Relaxed structures from a DFT study of F on O's site in amorphous In-Ga-Zn oxide (In:Ga:Zn = 10:1:1)

They can include metastable forms and reference structures, such as a clean host or a free molecule. Learned potentials proposed many of the starting structures, and made any amorphous part.

A periodic cell (FGa6In60O104Zn6, charge +1), relaxed in r2SCAN:
177
Lattice="13.2396 0 0 0 13.2396 0 0 0 13.2396" pbc="T T T"
O 9.741 10.327 0.016
Zn 9.128 12.189 0.409
In 8.451 3.556 0.488
O 4.992 7.794 0.485
In 0.792 7.939 0.548
In 6.267 9.696 0.457
O 9.396 1.679 0.567
O 1.09 3.559 0.565
In 2.124 11.454 0.631
O 7.079 11.732 0.647
O 11.385 12.605 0.669
O 6.019 0.998 0.864
In 5.997 5.926 0.881
O 3.45 2.679 0.979
O 8.009 5.844 0.99
O 2.505 6.74 1.142
O 1.561 0.354 1.153
In 11.121 5.58 1.262
In 9.484 8.558 1.322
O 3.917 12.263 1.349
O 6.429 3.746 1.351
In 2.88 4.677 1.401
O 2.233 9.465 1.436
O 0.213 11.084 1.523
O 12.037 1.768 1.711
O 7.557 8.83 1.788
In 12.925 13.073 2.099
O 9.662 4.01 2.224
In 3.735 8.244 2.303
O 5.107 9.995 2.327
In 7.082 13.226 2.347
In 0.118 3.264 2.401
O 9.108 12.677 2.447
In 3.051 1.289 2.453
O 13.224 7.874 2.528
O 10.687 9.767 2.528
In 9.912 1.819 2.575
O 10.226 6.942 2.647
F 4.847 5.683 2.727
O 12.272 4.892 2.994
Ga 6.401 3.043 3.087
Ga 4.354 11.586 3.059
O 1.863 4.743 3.205
In 0.976 9.775 3.179
O 7.787 1.824 3.253
In 8.736 5.558 3.331
Zn 6.574 8.985 3.433
O 4.8 2.296 3.533
O 1.38 2.087 3.587
In 9.46 10.983 3.602
In 11.521 8.275 3.787
In 0.879 6.482 3.945
O 2.857 10.707 3.937
O 5.881 12.428 3.916
O 3.392 13.169 3.882
O 2.245 8.083 4.043
O 7.623 7.124 4.122
O 4.931 8.049 4.116
O 0.198 12.781 4.094
O 10.867 1.533 4.349
O 6.951 4.41 4.28
O 7.824 10.041 4.52
O 12.828 9.82 4.682
In 5.744 6.219 4.778
In 1.922 3.617 5.033
In 4.959 0.914 5.074
O 12.29 6.745 5.077
In 12.832 1.235 5.179
In 11.632 4.744 5.176
O 9.574 4.811 5.187
In 2.017 12.285 5.221
O 10.39 11.749 5.266
In 3.497 9.207 5.37
O 13.051 3.278 5.501
O 10.349 8.771 5.487
In 9.799 0.435 5.722
O 1.439 5.521 5.84
In 8.387 8.141 5.835
O 7.819 13.139 5.94
In 8.024 3.631 6.015
O 4.429 5.122 6.022
In 7.001 11.284 6.027
O 3.152 2.495 6.215
O 5.154 10.304 6.26
In 11.526 10.38 6.288
O 6.215 2.261 6.405
O 6.516 7.176 6.525
O 3.806 13.137 6.463
O 0.951 0.293 6.627
O 2.432 10.704 6.65
Zn 11.553 7.448 6.832
O 11.582 0.639 6.937
O 9.124 2.108 6.925
In 2.937 6.207 7.015
O 3.719 8.05 7.138
O 7.694 9.665 7.244
In 4.733 3.462 7.286
O 11.543 5.455 7.423
O 12.642 9.014 7.479
O 9.582 7.428 7.629
In 5.688 8.774 7.703
In 7.351 0.894 7.775
In 2.551 1.071 7.816
Zn 1.212 9.876 7.837
In 4.189 11.562 7.776
O 7.81 4.671 7.883
Zn 6.514 6.076 8.099
O 6.314 12.267 8.088
Ga 12.919 13.18 8.095
O 10.555 10.72 8.344
In 10.619 1.954 8.501
In 9.659 5.503 8.505
In 13.125 4.826 8.58
O 0.145 11.43 8.679
O 12.649 2.844 8.767
O 1.89 5.577 8.786
In 9.014 9.15 8.787
O 3.559 2.597 8.876
O 5.092 4.92 8.893
O 6.996 7.78 9.117
O 8.951 0.534 9.197
O 3.579 12.948 9.218
O 1.006 0.693 9.285
O 4.9 10.092 9.253
O 6.52 2.015 9.383
O 2.068 9.256 9.448
In 12.129 9.686 9.514
O 11.703 0.44 9.585
O 9.852 3.576 9.569
O 12.899 7.756 9.945
In 6.396 11.349 10.048
In 10.214 12.168 9.993
In 4.643 1.191 10.228
In 3.153 4.237 10.203
In 1.665 7.381 10.233
O 8.368 10.753 10.184
In 6.54 3.947 10.254
Ga 13.177 1.914 10.353
O 10.338 8.807 10.437
O 9.946 6.044 10.537
O 12.422 5.156 10.573
In 0.691 12.219 10.657
O 4.176 7.598 10.919
In 8.031 1.097 11.048
O 1.483 3.004 11.03
Ga 10.79 4.229 11.031
In 6.16 7.591 10.957
In 3.425 9.763 10.984
O 12.02 11.22 11.07
O 6.269 13.142 11.116
O 4.744 3.24 11.199
O 6.868 5.661 11.428
O 2.234 5.682 11.482
In 11.616 7.297 11.507
O 11.851 2.726 11.593
Zn 9.031 9.621 11.659
O 2.161 11.312 11.802
O 9.579 13.13 11.836
O 0.219 0.677 11.884
O 7.415 2.867 11.953
O 5.199 10.582 11.995
In 0.465 4.584 12.119
O 3.837 0.856 12.163
In 8.688 6.331 12.219
O 2.162 8.272 12.155
O 7.589 8.39 12.201
Ga 3.468 6.903 12.62
In 1.946 1.679 12.749
O 10.064 4.564 12.74
O 12.546 8.867 12.713
In 11.256 1.149 12.836
In 5.271 12.617 12.978
In 5.257 2.661 13.138
O 4.325 5.2 13.155
O 12.763 6.114 13.209
O 10.268 7.271 13.155
In 11.848 10.696 13.215

A periodic cell (FGa6In60O104Zn6, charge +1), relaxed in HSE06:
177
Lattice="13.2396 0 0 0 13.2396 0 0 0 13.2396" pbc="T T T"
O 9.756 10.313 0.014
Zn 9.106 12.152 0.394
In 8.435 3.559 0.481
O 4.988 7.791 0.528
In 6.248 9.686 0.46
O 9.392 1.694 0.594
O 1.098 3.576 0.558
In 0.792 7.944 0.559
In 2.111 11.445 0.611
O 7.056 11.713 0.615
O 11.419 12.616 0.649
O 6.007 0.975 0.832
O 7.98 5.821 0.939
In 5.981 5.923 0.916
O 3.45 2.693 1
O 2.501 6.748 1.148
O 1.582 0.372 1.159
In 11.103 5.576 1.246
In 9.473 8.55 1.324
O 3.908 12.207 1.301
O 6.42 3.728 1.36
In 2.868 4.689 1.406
O 2.22 9.469 1.441
O 0.222 11.103 1.524
O 12.036 1.77 1.718
O 7.554 8.836 1.782
In 12.945 13.092 2.084
O 9.613 4.012 2.224
In 3.729 8.267 2.31
O 5.104 9.989 2.332
In 7.09 13.228 2.298
In 0.112 3.271 2.377
O 9.084 12.629 2.418
In 3.038 1.331 2.484
O 13.237 7.88 2.541
In 9.905 1.857 2.588
O 10.22 6.926 2.636
O 10.64 9.741 2.559
F 4.868 5.655 2.757
O 12.218 4.849 2.955
Ga 4.346 11.589 3.022
Ga 6.412 3.047 3.104
O 7.78 1.805 3.235
O 1.835 4.774 3.197
In 0.975 9.793 3.18
In 8.754 5.548 3.363
Zn 6.58 8.99 3.436
O 1.385 2.132 3.572
O 4.821 2.286 3.569
In 9.437 10.982 3.607
In 11.519 8.264 3.775
O 5.888 12.431 3.844
O 2.856 10.727 3.938
O 3.412 13.172 3.852
In 0.917 6.526 3.955
O 2.258 8.125 4.042
O 7.643 7.106 4.144
O 4.935 8.043 4.112
O 0.225 12.824 4.079
O 10.845 1.461 4.337
O 6.969 4.401 4.305
O 7.827 10.032 4.547
O 12.802 9.828 4.655
In 5.759 6.23 4.798
In 5.059 0.846 5.03
In 1.869 3.644 5.029
O 12.308 6.737 5.049
In 11.644 4.758 5.142
In 12.808 1.227 5.189
O 9.601 4.77 5.176
In 2.043 12.321 5.21
O 10.34 11.715 5.298
In 3.518 9.235 5.363
O 13.019 3.272 5.471
O 10.363 8.722 5.499
In 9.787 0.413 5.739
O 1.465 5.557 5.816
In 8.392 8.132 5.856
O 7.797 13.134 5.942
In 8.041 3.632 6.035
O 4.464 5.147 6.059
In 7.051 11.26 6.08
O 3.034 2.602 6.31
O 5.176 10.323 6.264
In 11.514 10.352 6.272
O 6.207 2.253 6.42
O 3.829 13.2 6.435
O 6.52 7.198 6.529
O 0.952 0.291 6.622
O 2.456 10.739 6.645
Zn 11.572 7.445 6.827
O 11.58 0.632 6.933
O 9.119 2.087 6.931
In 2.945 6.207 7.018
O 3.724 8.05 7.102
In 4.713 3.452 7.273
O 7.707 9.651 7.265
O 11.571 5.477 7.433
O 12.647 9.034 7.479
O 9.581 7.436 7.654
In 5.672 8.78 7.703
In 4.213 11.607 7.745
In 7.346 0.9 7.784
In 2.539 1.097 7.812
O 7.861 4.705 7.849
Zn 1.243 9.905 7.852
Zn 6.527 6.067 8.092
O 6.335 12.268 8.091
Ga 12.924 13.179 8.097
O 10.552 10.722 8.356
In 10.619 1.946 8.51
In 9.689 5.517 8.518
In 13.122 4.805 8.595
O 0.155 11.43 8.697
O 12.653 2.832 8.77
O 1.881 5.572 8.773
In 9.027 9.157 8.796
O 3.581 2.588 8.9
O 5.113 4.887 8.889
O 6.954 7.788 9.107
O 8.945 0.539 9.207
O 4.891 10.123 9.23
O 3.589 12.977 9.173
O 1.001 0.695 9.28
O 6.522 2.002 9.406
O 2.102 9.208 9.434
O 9.9 3.596 9.546
In 12.12 9.694 9.505
O 11.694 0.422 9.568
O 12.894 7.786 9.989
In 6.392 11.335 10.043
In 10.208 12.174 9.998
In 4.634 1.186 10.232
In 3.15 4.218 10.199
In 1.646 7.374 10.245
O 8.358 10.748 10.187
In 6.507 3.923 10.276
Ga 13.181 1.915 10.363
O 10.337 8.813 10.439
O 12.45 5.131 10.58
O 9.981 6.043 10.553
In 0.679 12.227 10.66
In 6.172 7.568 10.949
In 8.002 1.078 11.047
O 1.479 3.012 11.044
Ga 10.81 4.224 11.036
O 4.2 7.628 10.97
In 3.425 9.752 10.973
O 12.017 11.219 11.066
O 6.25 13.121 11.102
O 4.732 3.24 11.231
O 6.91 5.653 11.353
O 2.256 5.682 11.459
In 11.608 7.326 11.533
O 11.82 2.683 11.581
Zn 9.017 9.609 11.663
O 2.139 11.291 11.787
O 9.555 13.13 11.838
O 0.248 0.678 11.875
O 7.418 2.849 11.954
O 5.187 10.565 11.987
In 0.498 4.616 12.122
O 3.827 0.855 12.155
In 8.691 6.315 12.206
O 2.147 8.256 12.157
O 7.58 8.371 12.197
Ga 3.473 6.919 12.638
O 10.068 4.553 12.745
In 1.95 1.678 12.751
O 12.53 8.871 12.764
In 11.218 1.157 12.855
In 5.256 12.598 12.958
In 5.246 2.647 13.157
O 4.32 5.22 13.179
O 12.753 6.119 13.201
O 10.247 7.267 13.157
In 11.85 10.712 13.201
